Relaxed surfaces of Pd5InAu3Ag (P4/nmm)

Miller indices refer to the conventional cell with roughly a = 4.1 Å, c = 19.6 Å. A slab's termination, or an adsorbate's site, needn't be the most stable one. Unless it was free, the lattice is the bulk crystal's, which may come from another functional.

A (001) slab (2 Ag, 6 Au, 2 In and 10 Pd atoms), relaxed in r2SCAN with the first 8 atoms held:
20
Lattice="4.0951 0 0 0 4.0951 0 0 0 31.8251" pbc="T T F"
Au 2.048 0 13.141
Ag 0 2.048 13.124
Pd 0 0 15.08
Pd 2.048 2.048 15.08
In 2.048 0 16.965
Pd 0 2.048 16.982
Pd 0 0 18.875
Pd 2.048 2.048 18.875
Au 0 0 7.225
Au 2.048 2.048 7.225
Pd 2.048 0 9.148
Pd 0 2.048 9.14
Au 0 0 11.078
Au 2.048 2.048 11.078
Pd 2.048 0 20.75
In 0 2.048 20.804
Pd 0 0 22.673
Pd 2.048 2.048 22.673
Ag 2.048 0 24.647
Au 0 2.048 24.573

A (115) slab (10 Ag, 30 Au, 10 In and 50 Pd atoms), relaxed in r2SCAN:
100
Lattice="5.7914 0 0 2.8957 24.2656 0 0 0 23.8238" pbc="T T F"
Au 1.447 3.76 7.212
Ag 4.343 3.785 7.17
Au 2.89 6.285 7.227
Au 5.796 6.285 7.227
Au 2.912 11.103 7.222
Au 5.774 11.102 7.222
Pd 2.892 1.32 7.277
Pd 5.793 1.32 7.277
Pd 1.448 8.71 7.29
Pd 4.343 8.669 7.261
Au 4.343 13.585 7.272
Ag 7.239 13.585 7.254
In 7.238 18.391 7.316
Pd 2.9 20.798 7.307
Pd 5.786 20.799 7.307
Pd 4.343 23.199 7.307
In 7.238 23.196 7.258
Pd 2.91 16.014 7.363
Pd 5.776 16.014 7.363
Pd 4.343 18.418 7.354
Au 4.343 2.044 9.543
Ag 1.447 2.049 9.561
Au 2.903 4.551 9.595
Au 5.783 4.551 9.595
Pd 1.448 6.943 9.572
Pd 4.343 6.972 9.569
Au 2.896 9.371 9.577
Au 5.791 9.371 9.578
Au 1.447 11.878 9.634
Ag 4.343 11.879 9.628
Pd 2.89 14.293 9.625
Pd 5.796 14.294 9.625
In 4.343 16.689 9.617
Pd 7.239 16.701 9.613
Pd 2.899 19.093 9.62
Pd 5.787 19.094 9.62
In 4.343 21.496 9.574
Pd 7.239 21.49 9.57
Pd 2.894 23.881 9.564
Pd 5.792 23.881 9.565
Au 1.448 0.293 11.883
Ag 4.344 0.302 11.874
Au 2.895 2.814 11.931
Au 5.792 2.814 11.931
Pd 1.448 5.227 11.913
Pd 4.343 5.217 11.911
Au 2.896 7.63 11.893
Au 5.791 7.629 11.893
Au 4.344 10.15 11.941
In 7.239 14.948 11.914
Pd 4.343 14.965 11.909
Pd 2.888 17.355 11.912
Pd 5.799 17.354 11.912
Pd 4.344 19.744 11.915
In 7.239 19.761 11.91
Pd 2.898 22.135 11.865
Pd 5.79 22.134 11.865
Ag 1.448 10.141 11.95
Pd 2.897 12.575 11.959
Pd 5.789 12.574 11.959
Au 2.896 1.072 14.246
Au 5.792 1.073 14.246
Au 2.888 5.893 14.229
Au 5.8 5.893 14.229
In 4.344 13.213 14.25
Pd 2.9 15.615 14.204
Pd 5.788 15.616 14.204
In 4.344 18.02 14.207
Pd 7.24 18.008 14.211
Pd 2.891 20.416 14.199
Pd 5.797 20.416 14.199
Ag 4.344 22.83 14.196
Au 7.24 22.831 14.19
Pd 1.448 3.472 14.254
Pd 4.344 3.501 14.252
Au 1.448 8.399 14.281
Ag 4.344 8.394 14.263
Pd 2.895 10.829 14.259
Pd 5.793 10.829 14.26
Pd 7.24 13.22 14.254
Pd 4.344 1.733 16.533
Pd 2.899 9.123 16.547
Pd 5.79 9.124 16.547
Pd 4.344 11.51 16.517
Pd 2.901 13.91 16.517
Pd 5.787 13.911 16.516
Pd 4.344 16.291 16.469
In 7.24 16.318 16.508
Pd 2.911 18.695 16.461
Pd 5.777 18.695 16.461
Pd 1.449 1.775 16.563
Au 2.901 4.158 16.597
Au 5.787 4.158 16.597
Au 4.344 6.683 16.612
In 1.449 11.513 16.566
Au 4.344 21.124 16.552
Ag 7.24 21.124 16.569
Au 2.913 23.607 16.601
Au 5.775 23.606 16.601
Ag 1.448 6.659 16.653

A (113) slab (8 Ag, 24 Au, 8 In and 40 Pd atoms), relaxed in r2SCAN:
80
Lattice="5.7914 0 0 2.8957 21.3228 0 0 0 24.5305" pbc="T T F"
Pd 2.886 3.271 7.329
Pd 5.803 3.271 7.329
Ag 7.239 14.222 7.338
Au 4.344 14.159 7.414
In 1.449 1.023 7.773
Au 2.899 11.788 7.759
Au 5.788 11.788 7.759
Pd 4.344 1.032 7.857
Pd 4.343 9.485 8.333
Pd 2.891 20.065 8.337
Pd 5.797 20.065 8.338
Pd 1.446 9.519 8.351
Au 2.894 7.187 8.78
Au 5.791 7.186 8.78
In 4.344 17.76 8.829
Pd 7.24 17.788 8.873
Ag 4.343 4.745 9.202
Au 1.447 4.752 9.171
Pd 2.9 15.498 9.374
Pd 5.786 15.498 9.375
Pd 2.893 2.326 9.871
Pd 5.794 2.326 9.87
Ag 4.343 13.1 9.99
Au 7.238 13.128 9.965
Pd 4.344 21.282 10.384
In 7.239 21.294 10.402
Au 2.892 10.659 10.455
Au 5.794 10.659 10.456
Pd 1.447 8.297 10.961
Pd 4.343 8.318 10.957
Pd 2.891 18.948 10.956
Pd 5.795 18.949 10.956
Au 2.895 5.953 11.424
Au 5.791 5.953 11.424
Pd 4.343 16.622 11.481
In 7.239 16.622 11.494
Ag 1.448 3.514 11.926
Au 4.344 3.511 11.935
Pd 2.89 14.302 12.069
Pd 5.795 14.302 12.068
Pd 2.892 1.122 12.462
Pd 5.797 1.122 12.462
Au 4.344 11.913 12.595
Ag 7.239 11.91 12.604
In 4.344 20.125 13.037
Pd 7.24 20.124 13.05
Au 2.896 9.471 13.107
Au 5.792 9.471 13.107
Pd 1.448 7.127 13.569
Pd 4.344 7.106 13.573
Pd 2.9 17.798 13.575
Pd 5.788 17.798 13.575
Au 2.893 4.765 14.075
Au 5.795 4.765 14.075
In 4.344 15.453 14.128
Pd 7.239 15.465 14.147
Ag 4.345 2.325 14.541
Au 1.449 2.296 14.565
Pd 2.893 13.098 14.66
Pd 5.794 13.098 14.66
Pd 2.891 21.249 15.156
Pd 5.797 21.249 15.155
Ag 4.344 10.679 15.328
Au 7.24 10.672 15.359
Pd 4.343 18.959 15.658
In 7.239 18.987 15.701
Au 2.896 8.238 15.751
Au 5.793 8.237 15.75
Pd 1.449 5.905 16.18
Pd 4.345 5.939 16.198
Pd 2.901 16.682 16.193
Pd 5.785 16.682 16.193
Pd 4.343 14.392 16.673
Au 2.899 3.636 16.771
Au 5.788 3.636 16.771
In 7.239 14.401 16.758
Au 4.344 1.265 17.117
Ag 1.448 1.202 17.193
Pd 2.884 12.153 17.202
Pd 5.801 12.153 17.202

A (100) slab (6 Ag, 18 Au, 6 In and 30 Pd atoms), relaxed in r2SCAN:
60
Lattice="4.0951 0 0 0 19.4729 0 0 0 24.6378" pbc="T T F"
Ag 2.048 13.659 7.146
In 2.048 1.932 7.233
Au 2.048 5.743 7.208
Au 0 7.747 7.217
Pd 2.048 9.661 7.24
Au 0 11.575 7.179
Pd 0 0.071 7.277
Pd 0 3.786 7.268
Pd 0 15.699 7.284
Pd 2.048 17.615 7.307
Pd 0 9.707 9.249
Au 2.048 11.638 9.213
Au 0 13.691 9.177
Pd 2.048 15.632 9.218
In 0 17.573 9.241
Pd 2.048 0.043 9.28
Pd 0 1.931 9.282
Pd 2.048 3.813 9.272
Ag 0 5.751 9.265
Au 2.048 7.779 9.268
Ag 2.048 13.699 11.247
Pd 0 0.012 11.3
In 2.048 1.938 11.332
Pd 0 3.822 11.333
Au 2.048 5.753 11.331
Au 0 7.795 11.321
Pd 2.048 9.716 11.304
Au 0 11.662 11.264
Pd 0 15.655 11.256
Pd 2.048 17.566 11.273
Pd 0 9.757 13.334
Au 2.048 11.678 13.317
Au 0 13.72 13.307
Pd 2.048 15.651 13.305
In 0 17.535 13.306
Pd 2.048 19.461 13.338
Pd 0 1.907 13.365
Pd 2.048 3.818 13.382
Ag 0 5.774 13.391
Au 2.048 7.811 13.374
In 2.048 1.9 15.396
Pd 0 3.841 15.42
Au 0 7.835 15.424
Pd 2.048 9.766 15.389
Au 0 11.694 15.37
Ag 2.048 13.722 15.373
Pd 0 15.66 15.366
Pd 2.048 17.542 15.355
Pd 0 19.429 15.358
Au 2.048 5.782 15.46
Pd 0 1.858 17.331
Pd 2.048 3.774 17.354
Pd 0 9.812 17.398
Au 2.048 11.726 17.421
Au 0 13.73 17.43
Pd 2.048 15.687 17.37
In 0 17.54 17.405
Pd 2.048 19.402 17.361
Ag 0 5.814 17.492
Au 2.048 7.897 17.459

A (001) slab (2 Ag, 6 Au, 2 In and 10 Pd atoms), relaxed in RPBE with the first 12 atoms held:
20
Lattice="4.1721 0 0 0 4.1721 0 0 0 32.1769" pbc="T T F"
Au 0 0 11.144
Au 2.086 2.086 11.144
Ag 0 2.086 13.234
Au 2.086 0 13.252
Pd 0 0 15.232
Pd 2.086 2.086 15.232
In 2.086 0 17.156
Pd 0 2.086 17.175
Pd 0 0 19.105
Pd 2.086 2.086 19.105
Pd 2.086 0 21.036
In 0 2.086 21.054
Au 0 0 7.224
Au 2.086 2.086 7.224
Pd 2.086 0 9.181
Pd 0 2.086 9.172
Pd 0 0 22.981
Pd 2.086 2.086 22.981
Au 0 2.086 24.916
Ag 2.086 0 25.009

A (001) slab with O added as an adsorbate (4 Ag, 12 Au, 4 In, 1 O and 20 Pd atoms), relaxed in RPBE with the first 32 atoms held:
41
Lattice="4.1721 4.1721 0 -4.1721 4.1721 0 0 0 32.1769" pbc="T T F"
Au 0 0 5.974
Au -2.086 2.086 5.974
Au 2.086 2.086 5.974
Au 0 4.172 5.974
Pd 0 2.086 7.922
Pd -2.086 4.172 7.931
Pd 2.086 4.172 7.931
Pd 0 6.258 7.922
Au 0 0 9.894
Au -2.086 2.086 9.894
Au 2.086 2.086 9.894
Au 0 4.172 9.894
Ag 0 2.086 11.984
Au -2.086 4.172 12.002
Au 2.086 4.172 12.002
Ag 0 6.258 11.984
Pd 0 0 13.982
Pd -2.086 2.086 13.982
Pd 2.086 2.086 13.982
Pd 0 4.172 13.982
Pd 0 2.086 15.925
In -2.086 4.172 15.906
In 2.086 4.172 15.906
Pd 0 6.258 15.925
Pd 0 0 17.855
Pd -2.086 2.086 17.855
Pd 2.086 2.086 17.855
Pd 0 4.172 17.855
In 0 2.086 19.804
Pd -2.086 4.172 19.786
Pd 2.086 4.172 19.786
In 0 6.258 19.804
Pd 0 0 21.65
Pd -2.086 2.086 21.706
Pd 2.086 2.086 21.706
Pd 0 4.172 21.859
Au 0 2.031 23.662
Au 0 6.313 23.662
Ag -1.999 4.172 23.823
Ag 1.999 4.172 23.823
O 0 -0.001 24.677

A (001) slab with O added as an adsorbate (4 Ag, 12 Au, 4 In, 1 O and 20 Pd atoms), relaxed in RPBE with the first 32 atoms held:
41
Lattice="4.1721 4.1721 0 -4.1721 4.1721 0 0 0 32.1769" pbc="T T F"
Ag -2.086 4.172 5.918
Ag 2.086 4.172 5.918
Au 0 2.086 6.011
Au 0 6.258 6.011
Pd 0 0 7.946
Pd -2.086 2.086 7.946
Pd 2.086 2.086 7.946
Pd 0 4.172 7.946
In 0 2.086 9.873
Pd -2.086 4.172 9.891
Pd 2.086 4.172 9.891
In 0 6.258 9.873
Pd 0 0 11.822
Pd -2.086 2.086 11.822
Pd 2.086 2.086 11.822
Pd 0 4.172 11.822
Pd 0 2.086 13.752
In -2.086 4.172 13.771
In 2.086 4.172 13.771
Pd 0 6.258 13.752
Pd 0 0 15.694
Pd -2.086 2.086 15.694
Pd 2.086 2.086 15.694
Pd 0 4.172 15.694
Ag 0 2.086 17.693
Au -2.086 4.172 17.675
Au 2.086 4.172 17.675
Ag 0 6.258 17.693
Au 0 0 19.783
Au -2.086 2.086 19.783
Au 2.086 2.086 19.783
Au 0 4.172 19.783
Pd -2.122 4.208 21.746
Pd 2.101 4.157 21.734
Pd 0.027 2.059 21.755
Pd -0.026 6.285 21.753
Au -2.078 2.108 23.631
Au -0.022 4.164 23.631
Au 0.06 0.075 23.818
Au 2.011 2.026 23.818
O 3.093 3.165 25.108

A (001) slab with OH added as an adsorbate (4 Ag, 12 Au, 1 H, 4 In, 1 O and 20 Pd atoms), relaxed in RPBE with the first 32 atoms held:
42
Lattice="4.1721 4.1721 0 -4.1721 4.1721 0 0 0 32.1769" pbc="T T F"
Au 0 0 5.974
Au -2.086 2.086 5.974
Au 2.086 2.086 5.974
Au 0 4.172 5.974
Pd 0 2.086 7.922
Pd -2.086 4.172 7.931
Pd 2.086 4.172 7.931
Pd 0 6.258 7.922
Au 0 0 9.894
Au -2.086 2.086 9.894
Au 2.086 2.086 9.894
Au 0 4.172 9.894
Ag 0 2.086 11.984
Au -2.086 4.172 12.002
Au 2.086 4.172 12.002
Ag 0 6.258 11.984
Pd 0 0 13.982
Pd -2.086 2.086 13.982
Pd 2.086 2.086 13.982
Pd 0 4.172 13.982
Pd 0 2.086 15.925
In -2.086 4.172 15.906
In 2.086 4.172 15.906
Pd 0 6.258 15.925
Pd 0 0 17.855
Pd -2.086 2.086 17.855
Pd 2.086 2.086 17.855
Pd 0 4.172 17.855
In 0 2.086 19.804
Pd -2.086 4.172 19.786
Pd 2.086 4.172 19.786
In 0 6.258 19.804
Pd -2.061 2.103 21.73
Pd -4.157 4.168 21.716
Pd -0.018 4.153 21.728
Pd -2.083 6.243 21.713
Au 0.013 6.254 23.611
Au -0.097 2.152 23.722
Ag 2.079 4.165 23.693
Ag -2.084 4.169 23.831
O 1.007 1.311 25.409
H 0.368 0.76 25.893

A (001) slab with OH added as an adsorbate (4 Ag, 12 Au, 1 H, 4 In, 1 O and 20 Pd atoms), relaxed in RPBE with the first 32 atoms held:
42
Lattice="4.1721 4.1721 0 -4.1721 4.1721 0 0 0 32.1769" pbc="T T F"
Au 0 0 5.974
Au -2.086 2.086 5.974
Au 2.086 2.086 5.974
Au 0 4.172 5.974
Pd 0 2.086 7.922
Pd -2.086 4.172 7.931
Pd 2.086 4.172 7.931
Pd 0 6.258 7.922
Au 0 0 9.894
Au -2.086 2.086 9.894
Au 2.086 2.086 9.894
Au 0 4.172 9.894
Ag 0 2.086 11.984
Au -2.086 4.172 12.002
Au 2.086 4.172 12.002
Ag 0 6.258 11.984
Pd 0 0 13.982
Pd -2.086 2.086 13.982
Pd 2.086 2.086 13.982
Pd 0 4.172 13.982
Pd 0 2.086 15.925
In -2.086 4.172 15.906
In 2.086 4.172 15.906
Pd 0 6.258 15.925
Pd 0 0 17.855
Pd -2.086 2.086 17.855
Pd 2.086 2.086 17.855
Pd 0 4.172 17.855
In 0 2.086 19.804
Pd -2.086 4.172 19.786
Pd 2.086 4.172 19.786
In 0 6.258 19.804
Pd 0 0.005 21.707
Pd -2.076 2.086 21.715
Pd 2.076 2.086 21.715
Pd 0 4.203 21.753
Au 0 2.137 23.62
Au 0 6.102 23.684
Ag -2.126 4.156 23.793
Ag 2.126 4.156 23.793
O 0 7.659 25.23
H 0 7.209 26.095

A (001) slab with OH added as an adsorbate (4 Ag, 12 Au, 1 H, 4 In, 1 O and 20 Pd atoms), relaxed in RPBE with the first 32 atoms held:
42
Lattice="4.1721 4.1721 0 -4.1721 4.1721 0 0 0 32.1769" pbc="T T F"
Ag -2.086 4.172 5.918
Ag 2.086 4.172 5.918
Au 0 2.086 6.011
Au 0 6.258 6.011
Pd 0 0 7.946
Pd -2.086 2.086 7.946
Pd 2.086 2.086 7.946
Pd 0 4.172 7.946
In 0 2.086 9.873
Pd -2.086 4.172 9.891
Pd 2.086 4.172 9.891
In 0 6.258 9.873
Pd 0 0 11.822
Pd -2.086 2.086 11.822
Pd 2.086 2.086 11.822
Pd 0 4.172 11.822
Pd 0 2.086 13.752
In -2.086 4.172 13.771
In 2.086 4.172 13.771
Pd 0 6.258 13.752
Pd 0 0 15.694
Pd -2.086 2.086 15.694
Pd 2.086 2.086 15.694
Pd 0 4.172 15.694
Ag 0 2.086 17.693
Au -2.086 4.172 17.675
Au 2.086 4.172 17.675
Ag 0 6.258 17.693
Au 0 0 19.783
Au -2.086 2.086 19.783
Au 2.086 2.086 19.783
Au 0 4.172 19.783
Pd -2.116 4.202 21.736
Pd 2.1 4.158 21.74
Pd 0.026 2.06 21.757
Pd -0.025 6.283 21.753
Au -2.088 2.101 23.632
Au -0.015 4.174 23.632
Au 0.052 0.062 23.789
Au 2.024 2.033 23.789
O 3.072 3.185 25.393
H -0.467 6.724 25.778

A (001) slab with OH added as an adsorbate (4 Ag, 12 Au, 1 H, 4 In, 1 O and 20 Pd atoms), relaxed in RPBE with the first 32 atoms held:
42
Lattice="4.1721 4.1721 0 -4.1721 4.1721 0 0 0 32.1769" pbc="T T F"
Au 0 0 5.974
Au -2.086 2.086 5.974
Au 2.086 2.086 5.974
Au 0 4.172 5.974
Pd 0 2.086 7.922
Pd -2.086 4.172 7.931
Pd 2.086 4.172 7.931
Pd 0 6.258 7.922
Au 0 0 9.894
Au -2.086 2.086 9.894
Au 2.086 2.086 9.894
Au 0 4.172 9.894
Ag 0 2.086 11.984
Au -2.086 4.172 12.002
Au 2.086 4.172 12.002
Ag 0 6.258 11.984
Pd 0 0 13.982
Pd -2.086 2.086 13.982
Pd 2.086 2.086 13.982
Pd 0 4.172 13.982
Pd 0 2.086 15.925
In -2.086 4.172 15.906
In 2.086 4.172 15.906
Pd 0 6.258 15.925
Pd 0 0 17.855
Pd -2.086 2.086 17.855
Pd 2.086 2.086 17.855
Pd 0 4.172 17.855
In 0 2.086 19.804
Pd -2.086 4.172 19.786
Pd 2.086 4.172 19.786
In 0 6.258 19.804
Pd 0 0.001 21.715
Pd -2.082 2.086 21.713
Pd 2.082 2.086 21.713
Pd 0 4.217 21.748
Au 0 2.085 23.624
Ag -2.086 4.147 23.739
Ag 2.086 4.147 23.739
Au 0 6.174 23.714
H 0 8.146 25.448
O 0 7.176 25.565
